Relaxed surfaces of NiAgIn4 (P4/nbm)

Miller indices refer to the conventional cell with roughly a = 6.6 Å, c = 5.5 Å. A slab's termination, or an adsorbate's site, needn't be the most stable one. Unless it was free, the lattice is the bulk crystal's, which may come from another functional.

A (110) slab (4 Ag, 16 In and 4 Ni atoms), relaxed in RPBE with the first 12 atoms held:
24
Lattice="5.6902 0 0 0 9.6164 0 0 0 22.4546" pbc="T T F"
In 4.425 2.404 6.072
In 1.265 7.212 6.072
Ag 2.845 0 6.691
Ag 2.845 4.808 6.691
Ni 0 0 7.019
Ni 0 4.808 7.019
In 1.395 2.404 7.48
In 4.295 7.212 7.48
In 4.376 0.842 9.196
In 4.376 3.966 9.196
In 1.314 5.651 9.196
In 1.314 8.774 9.196
In 1.339 2.404 10.691
In 4.351 7.212 10.691
Ni 0 0 11.543
Ag 2.845 0 11.544
Ni 0 4.808 11.543
Ag 2.845 4.808 11.544
In 4.422 2.404 12.411
In 1.269 7.212 12.411
In 1.38 0.809 14.041
In 1.38 3.999 14.041
In 4.31 5.617 14.041
In 4.31 8.807 14.041

A (110) slab with H added as an adsorbate (8 Ag, 1 H, 32 In and 8 Ni atoms), relaxed in RPBE with the first 24 atoms held:
49
Lattice="5.6902 9.6164 0 -5.6902 9.6164 0 0 0 22.4546" pbc="T T F"
In 1.378 3.999 5.864
In -1.378 5.617 5.864
In -1.378 8.807 5.864
In 4.313 8.807 5.864
In -4.313 10.425 5.864
In 1.378 10.425 5.864
In 1.378 13.616 5.864
In -1.378 15.233 5.864
In -1.286 2.404 7.504
In 1.286 7.212 7.504
In -1.286 12.02 7.504
In 1.286 16.829 7.504
Ni 0 0 8.354
Ag -2.845 4.808 8.354
Ni 0 4.808 8.354
Ag 2.845 4.808 8.354
Ag -2.845 9.616 8.354
Ni 0 9.616 8.354
Ag 2.845 9.616 8.354
Ni 0 14.425 8.354
In 1.314 2.404 9.196
In -1.314 7.212 9.196
In 1.314 12.02 9.196
In -1.314 16.829 9.196
In -1.325 3.964 10.713
In 1.325 5.652 10.713
In -4.355 8.785 10.697
In 1.357 8.776 10.693
In -1.335 10.447 10.697
In 4.333 10.457 10.693
In -1.34 13.569 10.681
In 1.34 15.28 10.681
In 1.409 2.389 12.347
In -1.409 7.227 12.347
In 1.398 12.012 12.395
In -1.398 16.837 12.395
Ni 0 14.425 12.841
Ni 0.003 0.011 12.864
Ni -0.003 9.606 12.864
Ni 0 4.808 12.984
Ag -2.845 9.616 13.226
Ag 2.845 9.616 13.236
Ag -2.826 14.41 13.176
Ag 2.826 14.439 13.176
In -1.242 2.415 13.826
In 1.242 7.201 13.826
In -1.248 12.01 13.823
In 1.248 16.839 13.823
H 0 4.808 14.497

A (110) slab with H added as an adsorbate (8 Ag, 1 H, 32 In and 8 Ni atoms), relaxed in RPBE with the first 24 atoms held:
49
Lattice="5.6902 9.6164 0 -5.6902 9.6164 0 0 0 22.4546" pbc="T T F"
In 1.378 3.999 5.864
In -1.378 5.617 5.864
In -1.378 8.807 5.864
In 4.313 8.807 5.864
In -4.313 10.425 5.864
In 1.378 10.425 5.864
In 1.378 13.616 5.864
In -1.378 15.233 5.864
In -1.286 2.404 7.504
In 1.286 7.212 7.504
In -1.286 12.02 7.504
In 1.286 16.829 7.504
Ni 0 0 8.354
Ag -2.845 4.808 8.354
Ni 0 4.808 8.354
Ag 2.845 4.808 8.354
Ag -2.845 9.616 8.354
Ni 0 9.616 8.354
Ag 2.845 9.616 8.354
Ni 0 14.425 8.354
In 1.314 2.404 9.196
In -1.314 7.212 9.196
In 1.314 12.02 9.196
In -1.314 16.829 9.196
In -1.383 3.975 10.713
In 1.325 5.629 10.699
In 1.342 8.745 10.688
In -4.346 8.796 10.694
In -1.336 10.463 10.686
In 4.345 10.46 10.689
In -1.304 13.605 10.719
In 1.356 15.295 10.723
In 1.424 11.959 12.297
In 1.392 2.43 12.376
In -1.426 7.213 12.42
In -1.371 16.824 12.378
Ni -0.006 0.043 12.857
Ni -0.033 4.81 12.868
Ni 0.005 9.596 12.856
Ni 0.065 14.4 12.97
Ag 2.854 4.822 13.203
Ag 2.859 9.598 13.223
Ag -2.811 9.682 13.204
Ag -2.839 4.799 13.31
In -1.248 2.389 13.836
In 1.252 7.208 13.807
In -1.207 12.044 13.827
In 1.255 16.966 13.868
H 1.058 14.274 14.176

A (110) slab with CO added as an adsorbate (8 Ag, 1 C, 32 In, 8 Ni and 1 O atoms), relaxed in RPBE with the first 24 atoms held:
50
Lattice="5.6902 9.6164 0 -5.6902 9.6164 0 0 0 22.4546" pbc="T T F"
In 1.378 3.999 5.864
In -1.378 5.617 5.864
In -1.378 8.807 5.864
In 4.313 8.807 5.864
In -4.313 10.425 5.864
In 1.378 10.425 5.864
In 1.378 13.616 5.864
In -1.378 15.233 5.864
In -1.286 2.404 7.504
In 1.286 7.212 7.504
In -1.286 12.02 7.504
In 1.286 16.829 7.504
Ni 0 0 8.354
Ag -2.845 4.808 8.354
Ni 0 4.808 8.354
Ag 2.845 4.808 8.354
Ag -2.845 9.616 8.354
Ni 0 9.616 8.354
Ag 2.845 9.616 8.354
Ni 0 14.425 8.354
In 1.314 2.404 9.196
In -1.314 7.212 9.196
In 1.314 12.02 9.196
In -1.314 16.829 9.196
In -1.332 3.964 10.669
In 1.349 5.65 10.687
In 1.344 8.765 10.68
In -1.341 10.461 10.681
In -1.349 13.577 10.686
In 1.332 15.263 10.67
In -4.383 8.777 10.759
In 4.387 10.449 10.759
In 1.403 2.42 12.368
In -1.373 7.206 12.367
In 1.376 12.017 12.366
In -1.399 16.803 12.368
Ni 0.015 4.823 12.846
Ni 0.002 9.611 12.845
Ni -0.012 14.399 12.846
Ni -5.688 9.612 13.21
Ag -2.805 9.612 13.164
Ag 2.81 9.612 13.164
Ag -2.843 14.42 13.227
Ag 2.847 14.419 13.168
In -1.302 2.507 13.786
In 1.259 7.206 13.827
In -1.255 12.017 13.828
In 1.307 16.716 13.787
C 0 19.226 14.985
O 0 19.226 16.153

A (211) slab with H added as an adsorbate (8 Ag, 1 H, 32 In and 8 Ni atoms), relaxed in RPBE with the first 24 atoms held:
49
Lattice="8.8665 0 0 1.5631 11.0639 0 0 0 23.7869" pbc="T T F"
Ag 9.582 5.289 6.157
In 5.373 7.426 6.192
In 4.22 1.835 6.306
In 0.82 2.288 6.379
Ni 10.329 10.782 6.483
In 1.548 8.054 6.558
In 7.847 9.828 6.575
In 6.905 4.524 6.758
In 3.474 4.899 6.837
In 4.017 10.311 6.806
Ag 6.954 1.59 7.263
Ni 7.803 7.144 7.46
Ni 5.196 3.375 8.617
Ag 5.968 8.986 8.712
In 9.473 5.551 9.036
In 1.622 11.033 9.033
In 2.561 2.325 9.161
In 3.257 8.023 9.299
In 5.172 0.653 9.41
In 6.074 6.057 9.376
In 8.755 8.519 9.643
In 7.803 3.063 9.782
Ag 3.338 5.07 9.841
Ni 4.158 10.669 10.021
Ni 1.561 6.917 11.228
Ag 0.831 1.443 11.45
In 5.221 3.438 11.488
In 5.818 9.019 11.628
In 6.965 0.445 11.893
In 7.897 5.861 11.854
In 2.459 9.534 11.986
In 1.648 4.182 12.147
In 3.561 0.942 12.248
In 4.023 6.539 12.337
Ag 8.604 8.591 12.575
Ni 7.863 3.139 12.689
Ni 6.774 10.399 13.808
Ag 6.084 4.915 13.937
In 0.673 1.59 14.45
In 6.097 1.99 14.499
In 1.681 7.328 14.624
In 6.692 7.716 14.713
In 4.159 9.489 14.712
In 3.374 4.167 14.971
In 8.828 4.698 14.963
Ni 4.22 6.684 14.951
Ag 3.44 1.187 15.134
In 9.187 10.166 15.099
H 3.68 6.045 16.249

A (211) slab with CO added as an adsorbate (8 Ag, 1 C, 32 In, 8 Ni and 1 O atoms), relaxed in RPBE with the first 24 atoms held:
50
Lattice="8.8665 0 0 1.5631 11.0639 0 0 0 23.7869" pbc="T T F"
Ag 9.582 5.289 6.157
In 5.373 7.426 6.192
In 4.22 1.835 6.306
In 0.82 2.288 6.379
Ni 10.329 10.782 6.483
In 1.548 8.054 6.558
In 7.847 9.828 6.575
In 6.905 4.524 6.758
In 3.474 4.899 6.837
In 4.017 10.311 6.806
Ag 6.954 1.59 7.263
Ni 7.803 7.144 7.46
Ni 5.196 3.375 8.617
Ag 5.968 8.986 8.712
In 9.473 5.551 9.036
In 1.622 11.033 9.033
In 2.561 2.325 9.161
In 3.257 8.023 9.299
In 5.172 0.653 9.41
In 6.074 6.057 9.376
In 8.755 8.519 9.643
In 7.803 3.063 9.782
Ag 3.338 5.07 9.841
Ni 4.158 10.669 10.021
Ni 1.579 6.895 11.252
Ag 0.831 1.423 11.449
In 5.216 3.435 11.485
In 5.814 8.996 11.618
In 6.967 0.432 11.895
In 7.878 5.853 11.855
In 2.472 9.524 11.974
In 1.606 4.174 12.101
In 3.572 0.929 12.242
In 4.046 6.543 12.41
Ag 8.621 8.585 12.556
Ni 7.842 3.128 12.66
Ni 6.787 10.368 13.804
Ag 6.057 4.886 13.948
In 0.705 1.614 14.437
In 6.115 1.959 14.508
In 1.689 7.249 14.503
In 6.738 7.703 14.682
In 4.158 9.464 14.669
In 3.323 4.096 14.828
In 8.785 4.67 14.97
Ag 3.462 1.129 15.127
Ni 4.259 6.663 15.127
In 9.241 10.133 15.086
C 4.267 6.624 16.896
O 4.26 6.613 18.061

A (211) slab (8 Ag, 32 In and 8 Ni atoms), relaxed in RPBE with the first 24 atoms held:
48
Lattice="8.8665 0 0 1.5631 11.0639 0 0 0 23.7869" pbc="T T F"
Ag 9.582 5.289 6.157
In 5.373 7.426 6.192
In 4.22 1.835 6.306
In 0.82 2.288 6.379
Ni 10.329 10.782 6.483
In 1.548 8.054 6.558
In 7.847 9.828 6.575
In 6.905 4.524 6.758
In 3.474 4.899 6.837
In 4.017 10.311 6.806
Ag 6.954 1.59 7.263
Ni 7.803 7.144 7.46
Ni 5.196 3.375 8.617
Ag 5.968 8.986 8.712
In 9.473 5.551 9.036
In 1.622 11.033 9.033
In 2.561 2.325 9.161
In 3.257 8.023 9.299
In 5.172 0.653 9.41
In 6.074 6.057 9.376
In 8.755 8.519 9.643
In 7.803 3.063 9.782
Ag 3.338 5.07 9.841
Ni 4.158 10.669 10.021
Ni 1.565 6.908 11.276
Ag 0.825 1.444 11.455
In 5.232 3.458 11.512
In 5.844 9.051 11.648
In 6.966 0.47 11.9
In 7.872 5.87 11.868
In 2.482 9.549 11.977
In 1.619 4.183 12.118
In 3.562 0.97 12.244
In 4.109 6.558 12.253
Ag 8.632 8.607 12.585
Ni 7.847 3.163 12.682
Ni 6.811 10.448 13.822
Ag 6.088 4.946 14.011
In 0.705 1.657 14.456
In 6.126 2.007 14.527
In 1.716 7.291 14.502
In 6.758 7.773 14.732
In 4.183 9.54 14.703
Ni 4.275 6.812 14.807
In 3.359 4.238 14.896
In 8.819 4.713 14.993
Ag 3.46 1.233 15.124
In 9.252 10.186 15.091
